Relaxed structures: I23 Bi12GeO20(100) on P21/c TaON(100)

1 cell of Bi12GeO20(100) on 4 of TaON(100), with [010] along [010]; the film is strained by +2.3% and −0.5% in the plane and −0.1% along its normal. The learned potential PET-MAD placed the film on the substrate, for up to three pairs of terminations. DFT then relaxed up to 6 Å on each side of the interface, with the rest of the substrate held and the rest of the film rigid, and the same atoms of each slab alone.

The interface (48 Bi, 4 Ge, 64 N, 144 O and 64 Ta atoms), relaxed in r2SCAN+rVV10:
324
Lattice="10.0627 0 0 0 10.3478 0 0 0 53.76" pbc="T T F"
O 1.169 0.209 7.388
O 6.2 0.209 7.388
O 1.349 2.797 7.387
O 6.38 2.797 7.387
O 1.169 5.383 7.388
O 6.2 5.383 7.388
O 1.349 7.971 7.387
O 6.38 7.971 7.387
Ta 2.157 1.402 8.53
Ta 7.189 1.402 8.53
Ta 0.357 3.987 8.533
Ta 5.389 3.987 8.533
Ta 2.157 6.575 8.53
Ta 7.189 6.575 8.53
Ta 0.357 9.161 8.533
Ta 5.389 9.161 8.533
N 3.767 0.172 9.121
N 8.798 0.172 9.121
N 3.779 2.757 9.123
N 8.811 2.757 9.123
N 3.767 5.346 9.121
N 8.798 5.346 9.121
N 3.779 7.931 9.123
N 8.811 7.931 9.123
N 1.295 0.059 9.875
N 6.326 0.059 9.875
N 1.22 2.645 9.876
N 6.251 2.645 9.876
N 1.295 5.233 9.875
N 6.326 5.233 9.875
N 1.22 7.819 9.876
N 6.251 7.819 9.876
Ta 4.754 1.399 10.49
Ta 9.785 1.399 10.49
Ta 2.793 3.986 10.488
Ta 7.824 3.986 10.488
Ta 4.754 6.573 10.49
Ta 9.785 6.573 10.49
Ta 2.793 9.16 10.488
Ta 7.824 9.16 10.488
O 3.395 2.288 11.615
O 8.427 2.288 11.615
O 4.152 4.875 11.614
O 9.183 4.875 11.614
O 3.395 7.462 11.615
O 8.427 7.462 11.615
O 4.152 10.049 11.614
O 9.183 10.049 11.614
O 0.857 1.373 12.268
O 5.889 1.373 12.268
O 1.659 3.96 12.267
O 6.691 3.96 12.267
O 0.857 6.547 12.268
O 5.889 6.547 12.268
O 1.659 9.134 12.267
O 6.691 9.134 12.267
Ta 2.291 2.242 13.372
Ta 7.322 2.242 13.372
Ta 0.225 4.829 13.372
Ta 5.256 4.829 13.372
Ta 2.291 7.416 13.372
Ta 7.322 7.416 13.372
Ta 0.225 10.003 13.372
Ta 5.256 10.003 13.372
N 3.742 0.995 14.103
N 8.773 0.995 14.103
N 3.805 3.582 14.103
N 8.837 3.582 14.103
N 3.742 6.169 14.103
N 8.773 6.169 14.103
N 3.805 8.756 14.103
N 8.837 8.756 14.103
N 1.29 0.886 14.662
N 6.321 0.886 14.662
N 1.226 3.473 14.662
N 6.257 3.473 14.662
N 1.29 6.06 14.662
N 6.321 6.06 14.662
N 1.226 8.647 14.662
N 6.257 8.647 14.662
Ta 4.807 2.226 15.394
Ta 9.838 2.226 15.394
Ta 2.74 4.813 15.394
Ta 7.772 4.813 15.394
Ta 4.807 7.4 15.394
Ta 9.838 7.4 15.394
Ta 2.74 9.987 15.394
Ta 7.772 9.987 15.394
O 4.168 0.496 16.518
O 9.199 0.496 16.518
O 3.379 3.083 16.518
O 8.411 3.083 16.518
O 4.168 5.67 16.518
O 9.199 5.67 16.518
O 3.379 8.257 16.518
O 8.411 8.257 16.518
O 0.864 2.208 17.136
O 5.895 2.208 17.136
O 1.652 4.795 17.136
O 6.683 4.795 17.136
O 0.864 7.382 17.136
O 5.895 7.382 17.136
O 1.652 9.969 17.136
O 6.683 9.969 17.136
Ta 0.225 0.478 18.26
Ta 5.256 0.478 18.26
Ta 2.291 3.065 18.26
Ta 7.322 3.065 18.26
Ta 0.225 5.652 18.26
Ta 5.256 5.652 18.26
Ta 2.291 8.239 18.26
Ta 7.322 8.239 18.26
N 3.742 1.818 18.991
N 8.773 1.818 18.991
N 3.805 4.405 18.991
N 8.837 4.405 18.991
N 3.742 6.992 18.991
N 8.773 6.992 18.991
N 3.805 9.579 18.991
N 8.837 9.579 18.991
N 1.29 1.709 19.55
N 6.321 1.709 19.55
N 1.226 4.296 19.55
N 6.257 4.296 19.55
N 1.29 6.883 19.55
N 6.321 6.883 19.55
N 1.226 9.47 19.55
N 6.257 9.47 19.55
Ta 2.74 0.463 20.282
Ta 7.772 0.463 20.282
Ta 4.807 3.049 20.282
Ta 9.838 3.049 20.282
Ta 2.74 5.636 20.282
Ta 7.772 5.636 20.282
Ta 4.807 8.223 20.282
Ta 9.838 8.223 20.282
O 4.181 1.33 21.37
O 9.196 1.336 21.412
O 3.392 3.917 21.407
O 8.416 3.917 21.416
O 4.18 6.476 21.405
O 9.206 6.477 21.401
O 3.341 9.055 21.365
O 8.401 9.065 21.398
O 1.618 0.441 22.012
O 6.71 0.435 21.999
O 0.87 3.041 22.03
O 5.953 3.026 22.018
O 0.836 8.187 22.026
O 1.656 5.619 22.055
O 6.679 5.614 22.066
O 5.88 8.205 22.058
Ta 5.313 1.341 23.083
Ta 2.227 9.043 23.101
Ta 7.314 9.047 23.147
Ta 0.229 1.338 23.159
Ta 2.309 3.912 23.169
Ta 7.324 3.897 23.206
Ta 0.231 6.448 23.176
Ta 5.258 6.443 23.188
N 3.814 0.028 23.622
N 8.864 0.033 23.822
N 3.844 2.686 23.785
N 3.663 7.775 23.785
N 8.721 7.759 23.812
N 8.787 2.668 23.916
N 3.795 5.246 23.939
N 8.866 5.209 23.881
N 1.369 2.546 24.411
N 6.224 10.342 24.387
N 6.31 2.527 24.508
N 1.239 5.121 24.532
N 6.268 5.117 24.529
N 1.226 7.735 24.495
N 6.277 7.712 24.538
N 1.268 10.3 24.474
Ta 2.877 1.285 24.907
Ta 4.696 9.058 24.938
Ta 7.758 1.287 25.134
Ta 9.785 9.034 25.112
Ta 7.86 6.436 25.187
Ta 4.763 3.939 25.329
Ta 9.838 3.888 25.302
Ta 2.751 6.464 25.278
O 8.045 9.718 26.01
O 9.521 1.96 26.125
O 3.633 2.436 26.248
O 3.715 10.252 26.163
O 8.529 4.81 26.327
O 9.01 7.423 26.305
O 3.957 7.728 26.266
O 3.608 5.074 26.426
O 0.155 9.748 26.999
O 7.347 1.345 27.091
O 5.728 3.712 27.128
O 1.634 6.625 27.09
O 0.871 3.748 27.192
Bi 1.137 1.629 27.548
Ge 8.549 0.024 27.639
Bi 5.158 1.811 27.901
O 6.417 6.739 27.88
Bi 2.068 8.563 27.889
Bi 5.643 8.656 28.007
Bi 1.872 4.956 28.669
O 9.51 1.086 28.789
O 7.736 9.315 28.774
O 3.484 2.763 28.909
O 3.782 7.695 28.983
Bi 5.368 5.337 29.141
Bi 8.398 3.367 29.218
Bi 8.809 6.937 29.156
O 10.019 5.18 29.553
O 0.727 8.168 29.552
O 6.481 2.138 29.699
O 2.172 0.228 29.872
O 7.287 5.063 29.939
O 5.227 9.816 29.938
O 1.501 3.154 30.574
O 5.557 7.016 30.697
Bi 6.978 0.305 30.814
Bi 3.236 2.034 30.833
Bi 0.365 10.008 30.761
Bi 3.886 8.268 31.02
O 8.716 2.714 31.223
O 8.568 7.572 31.202
O 4.56 4.068 31.552
O 2.686 6.283 31.603
O 6.115 1.344 32.464
Bi 0.403 3.296 32.456
Bi 6.839 6.974 32.456
O 1.125 8.927 32.465
Ge 3.62 5.133 32.599
O 1.123 1.348 32.699
Bi 6.818 3.304 32.709
Bi 0.424 6.966 32.712
O 6.124 8.924 32.699
O 2.674 4.055 33.635
O 4.567 6.213 33.632
O 8.541 2.568 33.919
O 8.758 7.699 33.918
Bi 0.359 0.135 34.426
Bi 3.788 1.829 34.354
Bi 3.451 8.437 34.355
Bi 6.885 10.14 34.427
O 5.591 3.123 34.561
O 1.644 7.15 34.566
O 4.964 0.105 35.136
O 9.995 4.98 35.104
O 7.306 5.289 35.1
O 2.278 10.165 35.138
O 0.557 1.976 35.649
O 6.681 8.295 35.648
Bi 5.376 4.946 35.818
Bi 1.863 5.323 35.819
Bi 8.844 3.263 35.863
Bi 8.454 7.01 35.864
O 3.485 2.558 36.289
O 3.756 7.711 36.29
O 7.595 0.922 36.605
O 9.706 9.339 36.608
Bi 1.808 1.8 37.506
O 6.156 3.753 37.516
O 1.084 6.518 37.515
Bi 5.434 8.47 37.507
O 1.093 3.75 37.749
O 6.155 6.522 37.75
Ge 8.652 10.307 37.65
Bi 5.455 1.792 37.763
Bi 1.787 8.477 37.76
O 9.598 1.039 38.683
O 7.705 9.229 38.686
O 3.727 2.525 38.968
O 3.51 7.742 38.969
Bi 8.483 3.264 39.406
Bi 8.82 7.003 39.405
Bi 1.854 4.967 39.478
Bi 5.39 5.309 39.477
O 6.675 1.976 39.617
O 0.56 8.297 39.612
O 2.275 0.115 40.151
O 7.309 4.991 40.189
O 9.996 5.279 40.187
O 4.964 10.154 40.155
O 1.65 3.121 40.699
O 5.588 7.149 40.7
Bi 6.894 0.149 40.87
Bi 3.423 1.836 40.914
Bi 3.813 8.437 40.914
Bi 0.344 10.12 40.868
O 8.799 2.514 41.309
O 8.504 7.76 41.306
O 4.525 4.053 41.711
O 2.705 6.215 41.709
O 6.097 1.333 42.538
Bi 0.343 3.265 42.543
Bi 6.899 7.012 42.545
O 1.144 8.935 42.532
Ge 3.619 5.139 42.745
O 1.121 1.307 42.778
Bi 6.738 3.292 42.789
Bi 0.492 6.978 42.784
O 6.123 8.972 42.771
O 4.739 5.977 43.84
O 2.514 4.31 43.86
O 8.826 7.74 43.948
O 8.467 2.539 43.957
Bi 0.471 0.284 44.56
O 5.554 3.221 44.596
O 1.659 7.067 44.597
Bi 6.747 10.008 44.556
Bi 3.467 8.299 44.834
Bi 3.741 2.013 44.855
O 9.932 5.017 45.149
O 7.38 5.254 45.185
O 4.95 0.243 45.359
O 2.248 10.022 45.389
O 0.669 2.198 45.509
O 6.568 8.079 45.5
Bi 8.926 3.319 45.817
Bi 5.261 5.1 45.841
Bi 8.375 6.979 45.815
Bi 1.97 5.213 45.852
O 3.623 3.524 46.34
O 3.604 6.787 46.32

The strained slab of I23 Bi12GeO20(100) alone (48 Bi, 4 Ge and 80 O atoms), relaxed in r2SCAN+rVV10:
132
Lattice="10.0627 0 0 0 10.3478 0 0 0 33.6" pbc="T T F"
O 7.625 1.083 7.022
O 9.689 9.198 7.021
Bi 5.791 1.998 7.845
Bi 1.462 8.287 7.843
O 6.44 3.917 7.935
O 0.813 6.368 7.936
Ge 8.658 10.315 7.856
Bi 1.752 1.558 8.211
Bi 5.504 8.729 8.211
O 0.893 3.404 8.356
O 6.362 6.881 8.354
O 9.728 0.926 8.928
O 7.59 9.358 8.931
O 3.644 2.503 9.04
O 3.611 7.785 9.038
Bi 1.791 4.999 9.44
Bi 5.464 5.288 9.439
Bi 8.558 3.377 9.513
Bi 8.759 6.908 9.514
O 6.595 1.9 9.812
O 0.66 8.387 9.811
O 2.087 0.528 10.134
O 5.166 9.761 10.133
O 7.351 5.088 10.349
O 9.967 5.197 10.35
Bi 6.948 0.131 11.066
Bi 3.524 2.071 11.098
O 1.824 3.293 11.053
O 5.431 6.997 11.051
Bi 3.729 8.217 11.097
Bi 0.305 10.156 11.063
O 8.804 2.57 11.464
O 8.515 7.718 11.464
O 4.614 4.065 11.834
O 2.64 6.223 11.835
O 6.122 1.355 12.723
Bi 0.409 3.307 12.715
Bi 6.846 6.985 12.714
O 1.131 8.938 12.724
Ge 3.627 5.144 12.858
O 1.13 1.358 12.958
Bi 6.825 3.314 12.969
Bi 0.431 6.977 12.971
O 6.131 8.934 12.958
O 2.681 4.066 13.894
O 4.574 6.223 13.891
O 8.548 2.578 14.178
O 8.765 7.71 14.177
Bi 3.795 1.839 14.613
Bi 3.458 8.448 14.614
Bi 0.365 0.145 14.685
Bi 6.892 10.151 14.686
O 5.598 3.134 14.82
O 1.65 7.161 14.825
O 4.971 0.115 15.395
O 10.002 4.991 15.363
O 7.313 5.3 15.36
O 2.284 10.175 15.397
O 0.564 1.986 15.908
O 6.688 8.306 15.907
Bi 8.851 3.274 16.122
Bi 5.382 4.957 16.077
Bi 1.87 5.333 16.078
Bi 8.461 7.021 16.123
O 3.491 2.568 16.548
O 3.763 7.722 16.549
O 7.602 0.932 16.864
O 9.713 9.35 16.866
Bi 1.815 1.811 17.765
O 6.163 3.764 17.775
O 1.091 6.529 17.774
Bi 5.441 8.481 17.766
Ge 8.658 10.318 17.909
Bi 5.462 1.803 18.022
O 1.1 3.761 18.008
O 6.161 6.532 18.009
Bi 1.794 8.488 18.019
O 9.605 1.049 18.942
O 7.712 9.24 18.945
O 3.733 2.535 19.227
O 3.517 7.752 19.228
Bi 8.489 3.274 19.664
Bi 1.861 4.977 19.737
Bi 5.397 5.319 19.736
Bi 8.826 7.013 19.664
O 6.682 1.987 19.876
O 0.567 8.307 19.871
O 2.281 0.126 20.41
O 7.316 5.001 20.448
O 10.002 5.289 20.446
O 4.971 10.165 20.414
O 1.656 3.132 20.957
O 5.595 7.16 20.959
Bi 6.901 0.159 21.129
Bi 0.351 10.13 21.128
Bi 3.43 1.847 21.173
Bi 3.819 8.447 21.173
O 8.806 2.524 21.568
O 8.511 7.77 21.565
O 4.532 4.064 21.97
O 2.712 6.226 21.968
O 6.104 1.344 22.797
Bi 0.349 3.275 22.802
Bi 6.905 7.023 22.804
O 1.15 8.946 22.791
O 1.128 1.318 23.037
Bi 6.745 3.303 23.048
Ge 3.626 5.15 23.004
Bi 0.499 6.989 23.043
O 6.13 8.982 23.03
O 2.52 4.321 24.119
O 4.745 5.987 24.099
O 8.474 2.549 24.216
O 8.832 7.751 24.207
Bi 0.478 0.294 24.819
Bi 6.754 10.019 24.815
O 5.561 3.232 24.855
O 1.666 7.077 24.856
Bi 3.747 2.024 25.114
Bi 3.474 8.309 25.093
O 9.939 5.027 25.408
O 7.387 5.265 25.444
O 4.957 0.254 25.618
O 2.255 10.032 25.648
O 0.676 2.208 25.768
O 6.575 8.09 25.759
Bi 8.933 3.329 26.076
Bi 5.268 5.111 26.1
Bi 1.976 5.223 26.111
Bi 8.382 6.989 26.074
O 3.63 3.535 26.599
O 3.611 6.798 26.579

The interface (48 Bi, 4 Ge, 64 N, 144 O and 64 Ta atoms), relaxed in r2SCAN+rVV10:
324
Lattice="10.0627 0 0 0 10.3478 0 0 0 53.76" pbc="T T F"
O 1.169 0.209 6.959
O 6.2 0.209 6.959
O 1.349 2.797 6.958
O 6.38 2.797 6.958
O 1.169 5.383 6.959
O 6.2 5.383 6.959
O 1.349 7.971 6.958
O 6.38 7.971 6.958
Ta 2.157 1.402 8.101
Ta 7.189 1.402 8.101
Ta 0.357 3.987 8.104
Ta 5.389 3.987 8.104
Ta 2.157 6.575 8.101
Ta 7.189 6.575 8.101
Ta 0.357 9.161 8.104
Ta 5.389 9.161 8.104
N 3.767 0.172 8.692
N 8.798 0.172 8.692
N 3.779 2.757 8.694
N 8.811 2.757 8.694
N 3.767 5.346 8.692
N 8.798 5.346 8.692
N 3.779 7.931 8.694
N 8.811 7.931 8.694
N 1.295 0.059 9.446
N 6.326 0.059 9.446
N 1.22 2.645 9.447
N 6.251 2.645 9.447
N 1.295 5.233 9.446
N 6.326 5.233 9.446
N 1.22 7.819 9.447
N 6.251 7.819 9.447
Ta 4.754 1.399 10.061
Ta 9.785 1.399 10.061
Ta 2.793 3.986 10.059
Ta 7.824 3.986 10.059
Ta 4.754 6.573 10.061
Ta 9.785 6.573 10.061
Ta 2.793 9.16 10.059
Ta 7.824 9.16 10.059
O 3.395 2.288 11.187
O 8.427 2.288 11.187
O 4.152 4.875 11.185
O 9.183 4.875 11.185
O 3.395 7.462 11.187
O 8.427 7.462 11.187
O 4.152 10.049 11.185
O 9.183 10.049 11.185
O 0.857 1.373 11.839
O 5.889 1.373 11.839
O 1.659 3.96 11.838
O 6.691 3.96 11.838
O 0.857 6.547 11.839
O 5.889 6.547 11.839
O 1.659 9.134 11.838
O 6.691 9.134 11.838
Ta 2.291 2.242 12.943
Ta 7.322 2.242 12.943
Ta 0.225 4.829 12.943
Ta 5.256 4.829 12.943
Ta 2.291 7.416 12.943
Ta 7.322 7.416 12.943
Ta 0.225 10.003 12.943
Ta 5.256 10.003 12.943
N 3.742 0.995 13.674
N 8.773 0.995 13.674
N 3.805 3.582 13.674
N 8.837 3.582 13.674
N 3.742 6.169 13.674
N 8.773 6.169 13.674
N 3.805 8.756 13.674
N 8.837 8.756 13.674
N 1.29 0.886 14.234
N 6.321 0.886 14.234
N 1.226 3.473 14.234
N 6.257 3.473 14.234
N 1.29 6.06 14.234
N 6.321 6.06 14.234
N 1.226 8.647 14.234
N 6.257 8.647 14.234
Ta 4.807 2.226 14.965
Ta 9.838 2.226 14.965
Ta 2.74 4.813 14.965
Ta 7.772 4.813 14.965
Ta 4.807 7.4 14.965
Ta 9.838 7.4 14.965
Ta 2.74 9.987 14.965
Ta 7.772 9.987 14.965
O 4.168 0.496 16.089
O 9.199 0.496 16.089
O 3.379 3.083 16.089
O 8.411 3.083 16.089
O 4.168 5.67 16.089
O 9.199 5.67 16.089
O 3.379 8.257 16.089
O 8.411 8.257 16.089
O 0.864 2.208 16.707
O 5.895 2.208 16.707
O 1.652 4.795 16.707
O 6.683 4.795 16.707
O 0.864 7.382 16.707
O 5.895 7.382 16.707
O 1.652 9.969 16.707
O 6.683 9.969 16.707
Ta 0.225 0.478 17.831
Ta 5.256 0.478 17.831
Ta 2.291 3.065 17.831
Ta 7.322 3.065 17.831
Ta 0.225 5.652 17.831
Ta 5.256 5.652 17.831
Ta 2.291 8.239 17.831
Ta 7.322 8.239 17.831
N 3.742 1.818 18.562
N 8.773 1.818 18.562
N 3.805 4.405 18.562
N 8.837 4.405 18.562
N 3.742 6.992 18.562
N 8.773 6.992 18.562
N 3.805 9.579 18.562
N 8.837 9.579 18.562
N 1.29 1.709 19.121
N 6.321 1.709 19.121
N 1.226 4.296 19.121
N 6.257 4.296 19.121
N 1.29 6.883 19.121
N 6.321 6.883 19.121
N 1.226 9.47 19.121
N 6.257 9.47 19.121
Ta 2.74 0.463 19.853
Ta 7.772 0.463 19.853
Ta 4.807 3.049 19.853
Ta 9.838 3.049 19.853
Ta 2.74 5.636 19.853
Ta 7.772 5.636 19.853
Ta 4.807 8.223 19.853
Ta 9.838 8.223 19.853
O 8.385 9.07 20.949
O 4.168 1.315 20.976
O 9.215 1.319 20.956
O 3.376 3.905 20.971
O 8.393 3.905 20.958
O 4.167 6.49 20.979
O 9.215 6.485 20.962
O 3.385 9.08 20.981
O 1.667 0.437 21.598
O 6.649 0.437 21.599
O 0.887 3.021 21.599
O 5.878 3.028 21.606
O 1.655 5.609 21.609
O 6.657 5.613 21.612
O 0.881 8.199 21.6
O 5.872 8.195 21.617
Ta 0.314 1.314 22.715
Ta 5.223 1.295 22.745
Ta 7.279 3.896 22.683
Ta 0.303 6.477 22.726
Ta 2.279 9.06 22.746
Ta 7.279 9.062 22.678
Ta 2.268 3.886 22.755
Ta 5.223 6.463 22.756
N 8.848 0.057 23.275
N 8.793 2.657 23.317
N 8.851 5.22 23.347
N 8.761 7.799 23.303
N 3.775 0.059 23.447
N 3.699 2.627 23.405
N 3.764 5.225 23.416
N 3.706 7.786 23.436
N 6.322 2.547 24.039
N 1.249 2.561 24.103
N 1.228 5.118 24.108
N 6.29 5.138 24.077
N 1.255 7.727 24.074
N 6.314 7.719 24.08
N 1.233 10.296 24.059
N 6.296 10.31 24.061
Ta 7.891 1.349 24.592
Ta 7.894 6.476 24.649
Ta 4.755 9.057 24.619
Ta 9.726 9.093 24.563
Ta 4.732 3.888 24.657
Ta 9.692 3.912 24.696
Ta 2.792 1.363 24.965
Ta 2.764 6.429 24.956
O 8.754 2.509 25.826
O 8.644 5.088 25.843
O 8.884 7.689 25.818
O 8.709 10.238 25.775
O 4.138 2.421 25.859
O 3.893 5.024 25.918
O 4.096 7.647 25.916
O 3.897 10.17 25.96
O 1.714 1.262 26.559
O 1.702 6.472 26.578
Bi 5.951 6.916 27.636
Bi 6.915 0.392 27.718
Bi 3.173 9.051 27.807
Bi 9.776 8.738 27.906
O 0.267 3.831 28.185
O 5.186 8.782 28.314
O 8.715 1.291 28.429
O 2.79 3.579 28.433
O 7.775 8.93 28.412
Bi 1.59 5.616 28.526
O 4.251 6.033 28.489
Bi 1.524 1.856 28.555
O 9.705 6.882 28.849
O 3.385 0.524 28.899
Bi 8.476 3.413 29.021
Bi 4.664 3.931 29.178
O 6.291 1.147 29.549
O 6.705 6.217 29.471
O 0.403 9.711 29.825
O 2.57 7.899 29.875
Bi 4.625 0.399 30.729
Bi 8.358 6.957 30.677
O 9.09 2.41 30.834
O 4.007 2.378 30.926
O 4 4.998 30.903
O 9.03 5.011 30.892
Ge 1.484 8.821 30.922
Bi 8.33 0.432 30.97
Bi 4.704 6.999 30.964
O 2.417 9.939 31.907
O 0.524 7.775 31.951
O 6.632 1.12 32.202
O 6.44 6.304 32.184
Bi 1.33 1.828 32.619
Bi 1.667 5.567 32.618
Bi 4.764 3.531 32.691
Bi 8.3 3.873 32.69
O 9.585 0.541 32.83
O 3.47 6.862 32.825
O 0.156 3.555 33.402
O 2.843 3.843 33.4
O 7.874 8.719 33.368
O 5.184 9.028 33.364
O 4.559 1.686 33.912
O 8.498 5.714 33.913
Bi 6.333 0.401 34.128
Bi 6.722 7.001 34.127
Bi 3.254 8.685 34.082
Bi 9.804 9.061 34.083
O 1.635 1.102 34.554
O 1.363 6.296 34.553
O 7.585 2.73 34.871
O 5.473 4.66 34.869
Bi 3.313 1.861 35.77
Bi 9.749 5.539 35.77
O 4.035 7.492 35.78
O 9.025 10.257 35.779
Ge 6.53 3.698 35.914
Bi 9.728 1.868 36.024
Bi 3.334 5.531 36.027
O 9.034 7.489 36.013
O 4.033 10.26 36.014
O 5.584 2.62 36.949
O 7.477 4.777 36.947
O 1.389 1.132 37.233
O 1.605 6.264 37.232
Bi 6.698 0.394 37.669
Bi 6.361 7.002 37.669
Bi 9.795 8.705 37.742
Bi 3.269 9.047 37.74
O 8.501 1.688 37.876
O 4.554 5.715 37.881
O 2.843 3.545 38.419
O 0.153 3.854 38.415
O 5.188 8.729 38.453
O 7.874 9.017 38.451
O 3.467 0.54 38.964
O 9.591 6.86 38.962
Bi 8.286 3.511 39.132
Bi 4.773 3.887 39.134
Bi 1.691 1.828 39.178
Bi 1.302 5.575 39.178
O 6.395 1.122 39.604
O 6.666 6.276 39.605
O 2.553 7.904 39.922
O 0.442 9.834 39.92
Bi 4.718 0.365 40.821
O 9.066 2.318 40.83
O 3.994 5.083 40.83
Bi 8.344 7.035 40.821
Ge 1.499 8.872 40.965
Bi 8.365 0.357 41.078
O 4.003 2.315 41.064
O 9.064 5.086 41.064
Bi 4.697 7.042 41.075
O 0.544 7.757 41.969
O 2.453 9.992 41.964
O 6.665 1.105 42.327
O 6.398 6.295 42.326
O 9.771 0.377 42.73
Bi 1.397 1.625 42.711
Bi 4.83 3.525 42.75
Bi 1.604 5.774 42.709
O 3.29 7.025 42.729
Bi 8.237 3.876 42.75
O 7.841 8.812 43.441
O 5.218 8.934 43.448
O 10.016 3.143 43.674
O 3.048 4.254 43.67
O 4.468 1.764 43.998
O 8.6 5.634 43.998
Bi 6.423 0.297 44.281
Bi 6.639 7.105 44.28
Bi 3.334 8.728 44.362
Bi 9.725 9.014 44.358
O 1.527 1.183 44.773
O 1.478 6.215 44.771
O 7.591 2.741 44.887
O 5.47 4.657 44.887
O 8.814 0.266 45.42
O 4.246 7.132 45.43
Bi 9.685 2.113 45.603
Bi 3.379 5.283 45.603
O 8.764 7.646 45.876
O 4.299 10.098 45.873
Bi 3.654 1.678 45.971
Ge 6.531 3.699 45.963
Bi 9.407 5.72 45.972
O 5.489 2.589 46.797
O 7.577 4.804 46.796

The strained slab of I23 Bi12GeO20(100) alone (48 Bi, 4 Ge and 80 O atoms), relaxed in r2SCAN+rVV10:
132
Lattice="10.0627 0 0 0 10.3478 0 0 0 33.6" pbc="T T F"
Bi 9.737 7.757 6.921
O 1.526 6.59 7.244
O 0.968 9.398 7.24
Bi 6.904 0.147 7.439
Bi 6.281 7 7.617
Bi 3.08 8.241 7.717
O 8.002 8.784 7.92
O 8.715 1.291 7.977
O 9.993 3.824 8.019
O 4.311 6.277 8.142
O 5.381 8.822 8.09
Bi 1.126 0.934 8.249
O 2.605 3.662 8.294
O 3.155 0.197 8.699
O 9.4 6.695 8.7
Bi 8.256 3.18 8.884
Bi 1.189 5.238 8.902
Bi 4.461 4.024 8.965
O 6.335 1.031 9.238
O 6.638 6.27 9.508
O 2.478 7.92 9.746
O 0.527 10.196 9.991
Bi 4.543 0.391 10.358
Bi 8.405 6.985 10.593
O 9.007 2.296 10.665
O 4.079 2.412 10.694
O 3.966 5.088 10.742
Ge 1.528 8.977 10.813
O 9.08 5.048 10.889
Bi 4.756 7.037 10.918
Bi 8.297 0.319 10.954
O 0.499 7.911 11.741
O 2.572 9.908 11.868
O 6.665 1.12 12.107
O 6.388 6.263 12.116
Bi 1.326 1.823 12.512
Bi 1.663 5.563 12.511
Bi 4.76 3.527 12.585
Bi 8.296 3.869 12.583
O 9.581 0.536 12.724
O 3.466 6.857 12.719
O 0.152 3.551 13.296
O 2.839 3.839 13.293
O 7.87 8.714 13.261
O 5.18 9.023 13.258
O 4.555 1.681 13.805
O 8.494 5.709 13.806
Bi 6.329 0.396 14.021
Bi 6.718 6.997 14.02
Bi 3.25 8.68 13.975
Bi 9.8 9.056 13.977
O 1.63 1.097 14.448
O 1.359 6.291 14.446
O 7.58 2.725 14.765
O 5.469 4.656 14.763
Bi 3.308 1.856 15.664
Bi 9.745 5.534 15.664
O 4.03 7.487 15.673
O 9.021 10.252 15.673
Ge 6.526 3.693 15.807
Bi 9.724 1.863 15.918
Bi 3.33 5.526 15.92
O 9.03 7.484 15.907
O 4.029 10.255 15.907
O 5.58 2.615 16.843
O 7.473 4.773 16.841
O 1.384 1.128 17.127
O 1.601 6.259 17.126
Bi 6.694 0.389 17.562
Bi 6.357 6.997 17.563
Bi 9.791 8.7 17.635
Bi 3.264 9.043 17.634
O 8.497 1.683 17.769
O 4.549 5.71 17.775
O 2.838 3.54 18.312
O 0.149 3.849 18.309
O 5.183 8.725 18.346
O 7.87 9.012 18.344
O 3.463 0.535 18.857
O 9.587 6.855 18.856
Bi 8.281 3.506 19.026
Bi 4.769 3.883 19.028
Bi 1.687 1.823 19.071
Bi 1.297 5.57 19.072
O 6.39 1.117 19.497
O 6.662 6.271 19.499
O 2.549 7.899 19.816
O 0.438 9.829 19.814
Bi 4.713 0.36 20.715
O 9.062 2.313 20.724
O 3.99 5.078 20.723
Bi 8.34 7.03 20.715
Ge 1.495 8.867 20.858
Bi 8.361 0.352 20.971
O 3.999 2.31 20.957
O 9.06 5.082 20.958
Bi 4.693 7.037 20.968
O 0.54 7.752 21.863
O 2.449 9.987 21.858
O 6.66 1.1 22.22
O 6.394 6.29 22.219
O 9.767 0.372 22.624
Bi 1.393 1.621 22.605
Bi 4.826 3.52 22.643
Bi 8.232 3.871 22.644
Bi 1.599 5.769 22.602
O 3.285 7.021 22.622
O 7.837 8.807 23.334
O 5.214 8.929 23.342
O 10.012 3.139 23.567
O 3.044 4.25 23.563
O 4.463 1.759 23.892
O 8.595 5.629 23.892
Bi 6.419 0.292 24.174
Bi 6.635 7.101 24.174
Bi 3.329 8.723 24.256
Bi 9.721 9.009 24.251
O 1.523 1.178 24.667
O 1.474 6.21 24.665
O 7.587 2.736 24.781
O 5.466 4.653 24.781
O 8.81 0.261 25.313
O 4.242 7.128 25.323
Bi 9.681 2.108 25.497
Bi 3.374 5.279 25.496
O 8.759 7.641 25.77
O 4.295 10.094 25.767
Bi 3.65 1.673 25.864
Ge 6.526 3.694 25.856
Bi 9.403 5.715 25.866
O 5.484 2.585 26.69
O 7.573 4.8 26.69
